Relaxed point defects in ZnAsSr2GaO3 (P4/nmm)

Each is one defect in a periodic cell, named by the atoms that it adds and removes. Nearby atoms may have rearranged, and its site needn't be the most stable one. Unless it was free, the lattice is the bulk crystal's, which may come from another functional.

O in place of one Sr atom (As16Ga16O49Sr31Zn16, charge -2), loosely relaxed in r2SCAN:
128
Lattice="7.8543 7.8543 0 -7.8543 7.8543 0 0 0 16.2728" pbc="T T T"
Zn -1.001 4.941 0.004
Zn 2.963 4.915 0.005
Zn -6.641 6.98 0.204
Zn -0.888 1.279 0.253
As 4.92 8.8 1.522
As 1.011 8.873 1.549
As 0.96 12.793 1.542
As -2.95 4.91 1.633
As 4.918 4.923 1.607
As 0.983 4.956 1.592
As -2.912 8.841 1.594
As -6.758 8.948 1.748
Sr -0.96 2.978 3.22
Sr 2.983 2.99 3.224
Sr -4.886 6.892 3.221
Sr -0.97 6.882 3.191
Sr 2.954 6.883 3.193
Sr -0.973 10.817 3.189
Sr 2.954 10.809 3.186
Sr -0.955 14.75 3.19
O -0.971 1.001 4.821
O -2.941 2.948 4.806
O -4.904 4.911 4.811
O -0.975 4.923 4.829
O 2.961 4.939 4.839
O -6.856 6.882 4.824
O -2.934 6.881 4.825
O 0.988 6.888 4.808
O 4.927 6.891 4.805
O -0.971 8.846 4.806
O 2.952 8.846 4.809
O -2.92 10.818 4.833
O 0.99 10.805 4.802
O -0.965 12.781 4.809
O 0.998 2.974 4.852
O -4.884 8.855 4.853
Ga 0.998 0.998 5.17
Ga -2.941 4.914 5.159
Ga 0.991 4.928 5.17
Ga 4.93 4.931 5.163
Ga -2.93 8.846 5.168
Ga 0.987 8.844 5.159
Ga 4.917 8.842 5.158
Ga 0.989 12.769 5.156
Sr -0.975 2.947 6.778
Sr 2.959 2.961 6.766
Sr -4.904 6.877 6.77
Sr -0.975 6.885 6.77
Sr 2.949 6.878 6.765
Sr 6.893 6.894 6.774
Sr -0.976 10.8 6.762
Sr 2.959 10.811 6.768
O 0.988 0.989 7.049
O -2.94 4.907 7.029
O 4.937 4.938 7.031
O 0.978 4.953 7.039
O -2.908 8.839 7.037
O 4.895 8.84 7.028
O 0.996 8.851 7.034
O 0.985 12.745 7.026
O -1.059 3.008 9.172
O 3.013 3.017 9.155
O -4.832 6.789 9.164
O -0.969 6.888 9.211
O 2.915 6.893 9.198
O -0.967 10.763 9.193
O 2.944 10.776 9.204
O -1.043 14.66 9.177
Sr -2.942 4.905 9.501
Sr 0.978 4.924 9.485
Sr 4.91 4.911 9.49
Sr -2.93 8.83 9.481
Sr 0.986 8.836 9.495
Sr 4.901 8.828 9.481
Sr 0.982 12.741 9.478
Sr -6.887 8.819 9.592
Ga -4.933 6.889 11.043
Ga -4.947 10.76 11.029
Ga -0.958 2.913 11.051
Ga -0.987 6.869 11.094
Ga 2.944 6.868 11.08
Ga -0.989 10.793 11.074
Ga 2.959 10.796 11.087
Ga -0.96 14.738 11.066
O 0.976 3.014 11.233
O -4.839 8.826 11.226
O 6.79 8.825 11.249
O 0.985 14.624 11.233
O -2.941 2.948 11.443
O -4.887 4.894 11.428
O -0.988 4.914 11.436
O 2.936 4.904 11.417
O -2.943 6.863 11.438
O 0.98 6.872 11.431
O 4.887 6.851 11.406
O -0.989 8.836 11.436
O 2.954 8.833 11.439
O -2.956 10.793 11.415
O 0.986 10.79 11.417
O -1 12.732 11.404
Sr 0.971 4.816 13.011
Sr -2.934 4.916 13.042
Sr 4.871 4.877 12.977
Sr -3.046 8.829 13.011
Sr 0.975 8.831 13.036
Sr 4.991 8.825 13.013
Sr 0.99 12.811 12.99
As -1.1 14.515 14.539
As -0.967 2.994 14.724
As -4.893 6.87 14.709
As -0.986 6.892 14.692
As 2.899 6.855 14.658
As -4.9 10.802 14.696
As -1.012 10.767 14.671
As 2.956 10.802 14.66
O -0.041 0.054 15.291
Zn -2.947 2.99 16.241
Zn 1.031 2.998 16.248
Zn 4.906 6.848 16.194
Zn 2.952 8.833 16.208
Zn 0.979 10.815 16.2
Zn -0.989 12.756 16.244
Zn -4.878 4.914 16.255
Zn -2.943 6.865 16.263
Zn 0.976 6.877 16.251
Zn -0.983 8.836 16.26
Zn -4.87 8.878 16.255
Zn -2.944 10.816 16.27

O in place of one Sr atom (As16Ga16O49Sr31Zn16, charge -4), loosely relaxed in r2SCAN:
128
Lattice="7.8543 7.8543 0 -7.8543 7.8543 0 0 0 16.2728" pbc="T T T"
Zn 0.982 2.943 0.041
Zn -4.91 4.911 0.048
Zn -2.947 6.878 0.018
Zn 4.907 6.875 0.013
Zn -0.982 8.837 0.048
Zn -2.943 10.801 0.032
Zn 0.981 10.802 0.016
Zn -0.982 4.914 0.056
Zn 2.946 4.913 0.05
Zn -6.871 6.875 0.053
Zn 0.981 6.875 0.051
Zn -4.909 8.834 0.066
Zn 2.945 8.829 0.058
Zn 6.873 8.828 0.07
Zn 4.903 10.796 0.053
Zn -0.979 12.766 0.051
As -2.949 4.922 1.627
As 0.984 4.913 1.633
As 4.915 4.923 1.62
As -2.939 8.84 1.629
As 0.98 8.849 1.63
As 4.908 8.827 1.637
As 0.982 12.759 1.633
As 0.984 0.989 1.651
Sr -1.007 2.972 3.236
Sr 2.981 2.982 3.226
Sr -0.985 6.879 3.245
Sr 2.952 6.882 3.249
Sr -0.975 10.803 3.235
Sr 2.949 10.795 3.246
Sr -4.898 6.871 3.255
Sr -0.981 14.724 3.292
O 0.987 2.999 4.713
O -0.987 1.005 4.793
O -2.955 2.956 4.83
O -0.997 4.931 4.847
O 2.957 4.933 4.838
O -6.853 6.88 4.832
O 0.98 6.876 4.825
O 4.903 6.88 4.844
O -0.979 8.835 4.831
O -4.88 8.86 4.769
O -2.924 10.816 4.807
O 0.986 10.79 4.827
O -0.966 12.754 4.837
O 2.944 12.76 4.825
O -2.947 6.884 4.853
O 2.949 8.832 4.853
Ga 0.999 1.033 5.084
Ga -2.957 4.92 5.227
Ga 0.986 4.914 5.165
Ga 4.936 4.937 5.233
Ga 0.985 8.836 5.2
Ga 4.935 8.829 5.208
Ga -2.944 8.853 5.182
Ga 0.987 12.772 5.192
Sr -0.938 2.915 6.835
Sr 2.912 2.928 6.827
Sr 2.98 6.848 6.84
Sr -0.99 6.866 6.816
Sr -1.013 10.817 6.78
Sr 2.99 10.801 6.789
O 1.021 1.12 6.907
Sr -4.998 6.985 6.912
O 0.965 4.903 7.03
O -2.929 8.881 7.047
O 1.009 12.707 7.047
O -2.955 4.91 7.081
O 0.977 8.818 7.057
O 4.892 8.906 7.061
O -2.983 12.698 7.073
Sr -0.706 14.92 7.101
O -1.106 3.129 9.169
O 3.018 3.161 9.166
O -4.317 6.924 9.181
O -0.84 6.878 9.243
O 6.091 6.898 9.175
O -7.02 7.109 9.195
O 2.886 10.692 9.205
O -0.906 10.755 9.175
O 2.735 6.871 9.258
Sr 0.935 4.851 9.477
Sr -2.832 8.837 9.543
Sr 0.967 8.813 9.515
Sr 4.812 8.848 9.545
Sr 1.068 12.499 9.476
Sr 4.841 4.936 9.561
Sr -2.932 4.97 9.615
Ga -5.596 7.454 10.369
Ga -0.557 14.921 10.576
Ga -0.93 2.855 10.987
Ga 2.834 2.945 10.981
Ga -0.915 6.844 11.139
Ga 2.837 6.839 11.139
Ga -0.973 10.844 11.066
Ga 2.969 10.752 11.112
O -4.875 8.929 11.319
O -0.917 12.851 11.26
O 6.839 8.774 11.379
O -0.932 8.883 11.425
O -2.891 10.826 11.44
O 2.956 12.575 11.416
O 0.941 2.929 11.508
O -0.92 4.844 11.453
O 2.858 4.819 11.496
O 2.86 8.896 11.496
O 4.97 10.726 11.459
O 0.919 10.799 11.485
O -2.693 6.867 11.592
O 0.97 6.873 11.614
O 4.601 6.864 11.62
O -6.806 6.917 11.715
Sr 0.958 1.019 13.028
Sr -2.97 4.923 12.958
Sr 4.946 4.946 12.961
Sr -2.946 8.794 12.961
Sr 4.914 8.773 13.01
Sr 1.026 12.777 12.974
Sr 0.951 4.861 13.08
Sr 0.945 8.887 13.077
As -0.993 10.811 14.743
As -1 2.934 14.771
As -4.911 6.884 14.767
As -0.975 6.876 14.765
As 2.926 6.869 14.761
As -4.898 10.791 14.757
As 2.957 10.792 14.759
As -0.972 14.728 14.765

O in place of one Zn atom (As16Ga16O49Sr32Zn15, charge -2), loosely relaxed in r2SCAN:
128
Lattice="7.8543 7.8543 0 -7.8543 7.8543 0 0 0 16.2728" pbc="T T T"
Zn -0.981 8.836 0.071
As -6.417 8.836 1.177
As -2.959 4.921 1.538
As 0.985 4.897 1.538
As 4.895 4.898 1.54
As 5.053 8.837 1.516
As 0.986 12.773 1.539
As -2.915 8.836 1.622
As 1.068 8.838 1.563
O 0.794 0.986 2.97
Sr -0.908 2.888 3.226
Sr -4.933 6.909 3.213
Sr -0.969 6.872 3.183
Sr 2.989 6.864 3.188
Sr -4.934 10.765 3.212
Sr -0.972 10.803 3.184
Sr 2.99 10.81 3.187
Sr -0.907 14.787 3.226
O -2.924 2.943 4.823
O -4.889 4.898 4.823
O -0.967 4.912 4.827
O 2.965 4.921 4.823
O -2.93 6.865 4.822
O 1.003 6.88 4.797
O 4.93 6.877 4.821
O -0.957 8.837 4.834
O 2.965 8.838 4.801
O -2.931 10.809 4.824
O 1.003 10.795 4.795
O -0.967 12.763 4.827
O 1.006 2.999 4.926
O -4.856 8.838 4.874
O 1.006 14.676 4.924
O 6.843 8.838 4.982
Ga -6.857 8.837 5.068
Ga -2.929 4.906 5.168
Ga 0.999 4.934 5.19
Ga -2.917 8.837 5.162
Ga 1.002 8.837 5.154
Ga 4.909 8.837 5.207
Ga 0.999 12.741 5.189
Ga -2.929 12.769 5.168
Sr -4.901 6.894 6.748
Sr -4.903 10.783 6.749
Sr -0.947 2.943 6.752
Sr -0.974 6.878 6.757
Sr 2.961 6.879 6.766
Sr -0.969 10.798 6.756
Sr 2.958 10.797 6.767
Sr -0.949 14.733 6.751
O -2.931 4.903 7.047
O -6.824 8.836 7.002
O -2.896 8.839 7.048
O 1.006 8.837 7.033
O -2.93 12.771 7.047
O 0.996 4.992 7.066
O 4.835 8.839 7.079
O 0.996 12.687 7.066
O -0.964 2.936 9.202
O -4.906 6.872 9.207
O -0.978 6.888 9.201
O 2.944 6.891 9.199
O -4.905 10.798 9.208
O -0.98 10.783 9.2
O 2.946 10.78 9.2
O -0.962 14.734 9.201
Sr -2.94 4.909 9.486
Sr 0.991 4.913 9.493
Sr -6.858 8.836 9.47
Sr -2.943 8.833 9.493
Sr 0.987 8.837 9.478
Sr 4.916 8.833 9.492
Sr -2.941 12.764 9.485
Sr 0.991 12.753 9.493
Ga -0.971 2.944 11.081
Ga 2.946 2.947 11.092
Ga -4.908 6.869 11.091
Ga -0.982 6.877 11.077
Ga 2.951 6.88 11.071
Ga -0.981 10.794 11.076
Ga 2.95 10.791 11.073
Ga -0.971 14.727 11.081
O -0.97 0.981 11.426
O -2.939 2.94 11.404
O 0.987 2.953 11.42
O -0.977 4.915 11.406
O 2.948 4.925 11.393
O -2.943 6.87 11.417
O 0.984 6.882 11.416
O 4.916 6.877 11.405
O -4.908 8.835 11.412
O -0.986 8.835 11.433
O 2.95 8.835 11.433
O -2.943 10.8 11.415
O 0.983 10.789 11.417
O 2.948 12.746 11.394
O -0.977 12.756 11.405
O 0.987 14.718 11.42
Sr -2.954 4.909 13.047
Sr 4.901 4.907 13.046
Sr 4.922 8.836 13.048
Sr 0.993 4.921 13.054
Sr -6.852 8.836 13.069
Sr -2.961 8.836 13.076
Sr 0.971 8.838 13.06
Sr 0.992 12.747 13.052
As 2.941 2.948 14.628
As -0.994 2.969 14.632
As -4.912 6.871 14.629
As -0.996 14.703 14.632
As -1.004 6.891 14.723
As 2.951 6.9 14.682
As -1.002 10.779 14.721
As 2.951 10.771 14.685
Zn 1.025 3.001 16.141
Zn 1.023 14.67 16.141
Zn -0.834 0.981 16.207
Zn -2.918 2.958 16.234
Zn -4.894 4.925 16.208
Zn 2.961 4.892 16.207
Zn 0.986 6.878 16.247
Zn 4.936 6.86 16.235
Zn 0.986 10.794 16.246
Zn -1.011 4.936 16.267
Zn -3.098 7.022 16.266
Zn 3.021 8.836 16.268
Zn -3.098 10.651 16.265
Zn -1.013 12.734 16.267

O in place of one Ga atom (As16Ga15O49Sr32Zn16, charge -3), loosely relaxed in r2SCAN:
128
Lattice="7.8543 7.8543 0 -7.8543 7.8543 0 0 0 16.2728" pbc="T T T"
As 0.979 0.98 1.492
As -2.947 4.907 1.514
As 0.975 4.905 1.516
As 4.909 4.908 1.527
As -2.95 8.829 1.514
As 0.98 8.835 1.528
As 4.912 8.84 1.511
As 0.988 12.765 1.512
Sr -1.015 6.838 3.21
Sr 2.969 6.845 3.199
Sr -1.009 10.822 3.198
Sr 2.976 10.829 3.212
Sr -0.946 2.905 3.325
Sr 2.874 2.875 3.315
Sr -4.954 6.912 3.322
Sr 6.939 6.939 3.314
O 0.979 10.777 4.75
O 0.983 3.168 4.795
O -1.021 4.946 4.846
O 2.982 4.944 4.812
O -2.91 6.837 4.827
O 4.869 6.83 4.807
O 0.98 6.887 4.752
O -4.687 8.839 4.801
O -0.966 8.834 4.753
O 2.925 8.832 4.755
O 6.641 8.829 4.796
O -2.91 10.837 4.81
O 4.868 10.834 4.847
O -1.024 12.721 4.812
O 2.978 12.722 4.832
O 0.972 14.497 4.799
Ga 4.907 4.908 5.142
Ga 0.979 8.833 5.142
Ga -2.95 4.91 5.24
Ga 0.966 4.969 5.177
Ga -2.885 8.819 5.174
Ga 4.841 8.846 5.18
Ga 0.992 12.695 5.175
Sr -0.7 2.655 6.661
Sr 3.035 3.034 6.661
Sr 6.785 6.786 6.662
Sr -5.185 7.138 6.665
Sr -1.033 6.829 6.772
Sr 2.941 6.865 6.763
Sr -0.983 10.789 6.761
Sr 2.984 10.845 6.772
O 0.983 8.833 7.017
O -2.942 12.762 7.042
O -2.965 4.928 7.097
O 1.02 5.07 7.058
O 4.734 8.78 7.06
O -2.786 8.873 7.057
O 0.929 12.587 7.057
O -7.382 8.322 7.37
O -6.349 9.347 7.412
O -0.981 2.927 9.202
O -4.935 6.872 9.21
O -0.978 6.868 9.207
O 2.947 6.865 9.231
O -0.994 10.801 9.231
O 2.939 10.786 9.21
O -4.781 10.918 9.246
O -1.089 14.61 9.256
Sr -2.955 4.906 9.435
Sr 1.003 4.88 9.446
Sr 4.928 8.81 9.449
Sr -2.969 8.853 9.447
Sr 0.964 12.778 9.449
Sr 4.902 4.906 9.466
Sr 0.973 8.831 9.455
Sr -6.899 8.805 9.649
Ga -0.994 2.948 11.064
Ga 2.971 2.97 11.098
Ga -4.906 6.858 11.072
Ga -0.984 6.869 11.065
Ga 2.943 6.865 11.098
Ga -0.987 10.794 11.098
Ga 2.942 10.795 11.071
Ga -1.02 14.687 11.111
O 0.985 2.943 11.43
O -0.984 4.905 11.423
O -2.948 6.869 11.421
O 0.976 6.871 11.425
O -4.91 8.839 11.435
O -0.982 8.827 11.43
O 2.94 8.833 11.428
O 0.98 10.791 11.426
O 4.904 10.793 11.425
O 2.941 12.754 11.432
O 2.941 4.919 11.493
O 4.89 6.865 11.489
O 6.863 8.823 11.45
O -2.934 10.793 11.489
O -0.987 12.741 11.49
O 0.97 14.716 11.453
Sr -2.947 4.905 13.023
Sr 0.971 4.907 13.036
Sr -2.947 8.825 13.037
Sr 0.98 8.832 13.033
Sr 4.9 8.838 13.04
Sr 0.985 12.752 13.042
Sr 0.979 0.978 13.067
Sr 4.901 4.9 13.076
As -0.985 2.947 14.642
As -4.907 6.868 14.641
As -0.983 6.87 14.647
As 2.944 10.796 14.646
As 2.945 2.946 14.652
As 2.937 6.872 14.659
As -0.982 10.793 14.658
As -0.987 14.718 14.651
Zn -2.945 2.946 16.222
Zn 0.98 2.947 16.222
Zn -4.908 4.909 16.238
Zn -0.983 4.907 16.241
Zn -6.872 6.871 16.22
Zn -2.947 6.871 16.223
Zn 0.979 6.871 16.229
Zn 4.909 6.872 16.233
Zn -4.908 8.835 16.234
Zn -0.983 8.834 16.25
Zn 2.945 8.837 16.249
Zn 6.871 8.836 16.231
Zn -2.948 10.8 16.236
Zn 0.983 10.8 16.225
Zn 2.945 4.907 16.258
Zn -0.982 12.764 16.257

As in place of one O atom (As17Ga16O47Sr32Zn16, charge -1), relaxed in r2SCAN:
128
Lattice="7.8543 7.8543 0 -7.8543 7.8543 0 0 0 16.2728" pbc="T T T"
Zn -0.982 0.982 0.006
Zn -4.908 8.836 0.007
Zn -0.978 8.836 -0.001
Zn 2.941 8.836 -0.001
As -2.945 4.909 1.543
As 4.909 4.909 1.543
As -2.935 8.836 1.548
As 4.9 8.836 1.547
As 0.982 0.982 1.56
As 0.983 4.918 1.55
As 0.982 8.836 1.569
As 0.982 12.753 1.551
Sr -1.005 2.967 3.177
Sr 6.85 6.85 3.178
Sr -4.886 6.85 3.178
Sr -0.982 6.871 3.206
Sr 2.947 6.871 3.206
Sr -4.886 10.821 3.178
Sr -0.982 10.8 3.206
Sr 2.947 10.8 3.207
O 0.981 3.012 4.625
O -4.841 8.836 4.63
O 6.805 8.836 4.628
O 0.982 14.661 4.625
O -0.995 4.923 4.824
O 2.959 4.923 4.825
O -2.93 6.859 4.821
O 0.983 6.874 4.791
O 4.894 6.859 4.821
O -0.978 8.835 4.795
O 2.943 8.835 4.795
O -2.929 10.812 4.821
O 0.982 10.797 4.792
O 4.894 10.812 4.822
O -0.993 12.749 4.823
O 2.958 12.749 4.823
Ga 0.981 0.981 4.995
Ga 0.982 4.895 5.148
Ga -2.957 8.836 5.148
Ga 0.982 8.836 5.15
Ga 4.922 8.836 5.148
Ga 0.982 12.776 5.148
Ga -2.945 4.909 5.164
Ga 4.91 4.909 5.164
Sr -1.071 3.036 6.799
Sr -4.819 6.783 6.798
Sr 6.783 6.782 6.799
Sr -0.969 6.883 6.761
Sr 2.936 6.882 6.761
Sr -0.97 10.789 6.761
Sr 2.936 10.79 6.761
Sr -4.818 10.887 6.798
O 0.981 4.965 7.026
O -2.89 8.837 7.026
O 0.983 8.835 7.033
O 4.855 8.835 7.026
O 0.983 12.707 7.026
O -2.946 4.909 7.05
O -2.943 12.762 7.05
As 0.982 0.984 7.258
O -0.992 6.861 9.225
O 2.957 6.86 9.224
O -0.99 10.807 9.225
O 2.956 10.807 9.225
O -1.098 3.059 9.289
O -4.795 6.756 9.288
O -4.79 10.914 9.288
O -1.093 14.611 9.289
Sr -2.946 4.907 9.51
Sr 0.982 4.861 9.476
Sr -2.99 8.833 9.477
Sr 0.982 8.833 9.496
Sr 4.954 8.834 9.477
Sr -2.944 12.762 9.51
Sr 0.982 12.805 9.477
Sr 0.981 0.98 9.913
Ga -1.024 2.986 11.148
Ga -4.866 6.828 11.148
Ga -0.981 6.871 11.099
Ga 2.946 6.871 11.099
Ga -4.866 10.84 11.147
Ga -0.98 10.797 11.099
Ga 2.945 10.797 11.099
Ga -1.023 14.682 11.149
O 0.983 6.873 11.43
O -0.977 8.834 11.435
O 2.943 8.834 11.434
O 0.983 10.794 11.431
O 0.982 2.96 11.485
O -0.983 4.927 11.513
O 2.948 4.926 11.513
O -2.926 6.87 11.511
O 4.891 6.87 11.51
O -4.893 8.835 11.488
O 6.858 8.835 11.49
O -2.925 10.799 11.51
O 4.89 10.799 11.51
O -0.982 12.742 11.512
O 2.948 12.742 11.512
O 0.983 14.71 11.487
Sr 0.982 8.834 13.041
Sr -2.945 4.907 13.099
Sr 0.982 4.926 13.071
Sr -2.925 8.835 13.073
Sr 4.89 8.835 13.073
Sr 0.982 12.742 13.072
Sr -2.945 12.761 13.099
Sr 0.982 0.981 13.154
As -0.98 2.944 14.689
As 2.943 2.944 14.689
As -4.912 6.872 14.69
As -0.974 6.878 14.686
As 2.937 6.878 14.686
As -0.974 10.792 14.686
As 2.937 10.793 14.686
As -0.979 14.727 14.689
Zn -2.942 6.876 16.244
Zn 4.906 6.876 16.243
Zn -2.942 10.795 16.244
Zn 4.905 10.796 16.244
Zn 0.982 2.947 16.267
Zn -0.977 4.911 16.263
Zn 2.941 4.911 16.263
Zn 0.982 6.876 16.261
Zn 0.982 10.795 16.261
Zn -0.977 12.76 16.263
Zn 2.941 12.76 16.264
Zn 0.982 14.725 16.267

As in place of one Sr atom (As17Ga16O48Sr31Zn16, charge +1), loosely relaxed in r2SCAN:
128
Lattice="7.8543 7.8543 0 -7.8543 7.8543 0 0 0 16.2728" pbc="T T T"
Zn -4.901 4.917 0.001
Zn -0.991 4.9 0
Zn 2.953 4.9 0.001
Zn -0.985 8.835 0.005
Zn 2.948 8.835 0.006
Zn -0.991 12.771 0.001
As 0.982 0.983 1.551
As -2.945 4.909 1.582
As 0.981 4.903 1.554
As 4.908 4.909 1.582
As -2.951 8.836 1.552
As 0.982 8.836 1.559
As 4.914 8.836 1.553
As 0.981 12.767 1.555
Sr -0.983 2.947 3.196
Sr 2.945 2.946 3.197
Sr -4.909 6.872 3.196
Sr -0.986 6.871 3.202
Sr 2.948 6.871 3.202
Sr 6.871 6.872 3.196
Sr -0.985 10.801 3.202
Sr 2.947 10.802 3.202
O -2.945 2.946 4.84
O 0.981 2.95 4.83
O -4.909 4.91 4.844
O -0.983 4.909 4.843
O 2.945 4.909 4.844
O -2.948 6.872 4.842
O 0.98 6.874 4.831
O 4.91 6.872 4.841
O -4.908 8.836 4.831
O -0.984 8.836 4.836
O 2.945 8.837 4.836
O 6.869 8.836 4.831
O -2.948 10.801 4.84
O 0.98 10.799 4.832
O -0.984 12.764 4.843
O 0.98 14.724 4.828
Ga 0.981 0.982 5.141
Ga -2.946 4.909 5.18
Ga 0.981 4.912 5.171
Ga 4.908 4.909 5.18
Ga -2.946 8.837 5.173
Ga 0.981 8.836 5.176
Ga 4.908 8.837 5.172
Ga 0.981 12.762 5.171
Sr -0.986 2.948 6.752
Sr 2.948 2.949 6.752
Sr -4.911 6.871 6.752
Sr -0.979 6.876 6.751
Sr 2.942 6.876 6.751
Sr -0.984 10.798 6.751
Sr 2.947 10.799 6.751
Sr -0.98 14.727 6.752
O 0.981 0.984 7.013
O -2.946 4.911 7.065
O 0.979 4.909 7.055
O 4.91 4.913 7.065
O -2.953 8.835 7.056
O 0.981 8.839 7.057
O 4.911 8.835 7.056
O 0.978 12.761 7.055
O -0.996 6.861 9.232
O 2.958 6.861 9.232
O -0.994 10.807 9.232
O 2.957 10.808 9.231
Sr 0.98 0.979 9.341
O -0.924 2.891 9.261
O 2.886 2.892 9.26
O -4.967 6.923 9.26
O -0.926 14.778 9.261
Sr -2.948 4.906 9.485
Sr 4.906 4.906 9.485
Sr 0.982 4.96 9.466
Sr -2.895 8.835 9.466
Sr 0.98 8.833 9.496
Sr 4.859 8.835 9.467
Sr 0.982 12.71 9.466
Ga -1.014 2.98 11.121
Ga 2.977 2.98 11.121
Ga -4.877 6.833 11.121
Ga -0.973 6.881 11.112
Ga 2.936 6.882 11.112
Ga -0.973 10.787 11.111
Ga 2.936 10.787 11.111
Ga -1.015 14.688 11.121
O -0.951 4.896 11.442
O 2.913 4.896 11.444
O -2.964 6.907 11.439
O 0.981 6.868 11.439
O 4.926 6.907 11.439
O -0.989 8.835 11.447
O 2.951 8.835 11.446
O -2.964 10.762 11.44
O 0.981 10.801 11.439
O 4.927 10.762 11.44
O -0.95 12.773 11.442
O 2.914 12.772 11.444
O -0.774 0.979 11.584
O 0.981 2.752 11.587
O -6.872 7.062 11.588
O -5.115 8.835 11.58
As -6.871 8.833 12.507
Sr -2.945 4.908 13.108
Sr 0.98 4.897 13.135
Sr 4.909 4.909 13.108
Sr -2.961 8.834 13.137
Sr 0.98 8.834 13.081
Sr 4.922 8.834 13.135
Sr 0.98 12.773 13.135
As -0.98 2.941 14.683
As 2.941 2.941 14.685
As -4.914 6.875 14.685
As -0.98 6.874 14.689
As 2.941 6.874 14.689
As 6.875 6.874 14.684
As -0.98 10.797 14.689
As 2.941 10.797 14.69
Zn -0.97 0.981 16.242
Zn 0.98 2.935 16.226
Zn -6.874 6.882 16.227
Zn -4.922 8.836 16.243
Zn -2.937 2.954 16.258
Zn -2.955 6.863 16.257
Zn 0.981 6.869 16.266
Zn 4.917 6.863 16.258
Zn -2.955 10.809 16.258
Zn 0.981 10.802 16.267

As in place of one Sr atom (As17Ga16O48Sr31Zn16, charge -1), relaxed in r2SCAN:
128
Lattice="7.8543 7.8543 0 -7.8543 7.8543 0 0 0 16.2728" pbc="T T T"
Zn -2.932 2.956 0.008
Zn 0.954 2.99 0.008
Zn -2.943 6.88 0.004
Zn 0.949 6.879 0.004
Zn 4.923 6.862 0.008
Zn 2.943 8.836 0.032
Zn -2.944 10.791 0.005
Zn 0.95 10.793 0.004
Zn 0.953 14.682 0.008
Zn -4.98 8.835 0.124
Zn 2.882 4.959 0.172
Zn 2.882 12.712 0.172
As 0.931 0.982 1.592
As -2.974 4.933 1.613
As 0.902 4.936 1.64
As 4.88 4.885 1.613
As -2.963 8.836 1.567
As 0.953 8.836 1.584
As 4.912 8.837 1.584
As 0.902 12.737 1.64
Sr -1 2.941 3.227
Sr 2.911 2.945 3.224
Sr -4.944 6.873 3.224
Sr -1.005 6.888 3.226
Sr 2.926 6.886 3.221
Sr 6.854 6.877 3.227
Sr -1.005 10.786 3.226
Sr 2.926 10.788 3.221
O 0.966 2.949 4.84
O -0.995 4.916 4.816
O 2.931 4.918 4.82
O -2.968 6.876 4.82
O 0.965 6.887 4.826
O 4.896 6.878 4.813
O -4.928 8.836 4.819
O -1.001 8.837 4.84
O 2.933 8.837 4.84
O 6.869 8.837 4.838
O -2.968 10.797 4.819
O 0.965 10.787 4.825
O 4.896 10.795 4.811
O -0.996 12.756 4.817
O 2.932 12.755 4.822
O 0.965 14.724 4.839
Ga 0.975 0.982 5.206
Ga -2.954 4.906 5.161
Ga 0.969 4.917 5.164
Ga 4.899 4.912 5.161
Ga -2.965 8.837 5.176
Ga 0.969 8.837 5.189
Ga 4.901 8.837 5.174
Ga 0.969 12.756 5.164
Sr -0.993 2.952 6.778
Sr 2.939 2.962 6.77
Sr -4.916 6.857 6.769
Sr -0.989 6.861 6.773
Sr 2.938 6.876 6.783
Sr 6.862 6.867 6.778
Sr -0.99 10.812 6.774
Sr 2.94 10.798 6.783
O -2.944 4.892 7.028
O 0.961 4.941 7.032
O 4.907 4.926 7.028
O -2.966 8.837 7.037
O 4.894 8.838 7.042
O 0.96 12.733 7.032
O -6.869 8.835 7.075
O 0.969 8.838 7.06
O 3.011 3.142 9.139
O -4.839 6.671 9.137
O -1.036 3.004 9.178
O -0.972 6.889 9.208
O 2.937 6.912 9.227
O -0.973 10.782 9.207
O 2.939 10.759 9.226
O -1.042 14.664 9.178
Sr -2.868 8.834 9.449
Sr -2.943 4.885 9.484
Sr 0.996 4.921 9.476
Sr 4.911 4.93 9.485
Sr 0.995 8.834 9.51
Sr 4.903 8.834 9.496
Sr 0.996 12.746 9.476
Sr 0.965 0.982 9.589
Ga -4.913 6.88 10.994
O -4.783 8.833 11.023
Ga -4.914 10.789 10.996
Ga -0.944 2.917 11.054
Ga -0.98 6.861 11.084
Ga 2.954 6.875 11.106
Ga -0.981 10.807 11.084
Ga 2.955 10.794 11.105
Ga -0.945 14.751 11.054
O 1.008 3.011 11.259
O 6.817 8.833 11.267
O 1.007 14.655 11.254
O -2.933 2.94 11.447
O -0.977 4.905 11.436
O -2.942 6.847 11.432
O 4.919 6.874 11.449
O -0.983 8.835 11.434
O -2.944 10.821 11.432
O 0.979 10.792 11.45
O -0.978 12.763 11.437
O 2.961 4.931 11.455
O 0.979 6.878 11.451
O 2.956 8.835 11.496
O 2.963 12.738 11.455
Sr 0.985 4.842 12.999
Sr -2.925 4.89 13.018
Sr -3.024 8.833 12.95
Sr 5.014 8.834 13.027
Sr -2.926 12.779 13.018
Sr 0.985 12.827 12.999
Sr 0.981 8.835 13.058
As -6.112 8.834 13.986
As -0.975 2.967 14.723
As 2.981 3.033 14.682
As -4.873 6.781 14.682
As 2.939 6.827 14.748
As -0.995 6.879 14.695
As -0.995 10.792 14.694
As 2.939 10.843 14.748
As -0.975 14.703 14.723
Zn -0.979 0.981 16.215
Zn -1.029 4.919 16.271
Zn -0.987 8.836 16.256
Zn -1.03 12.751 16.271
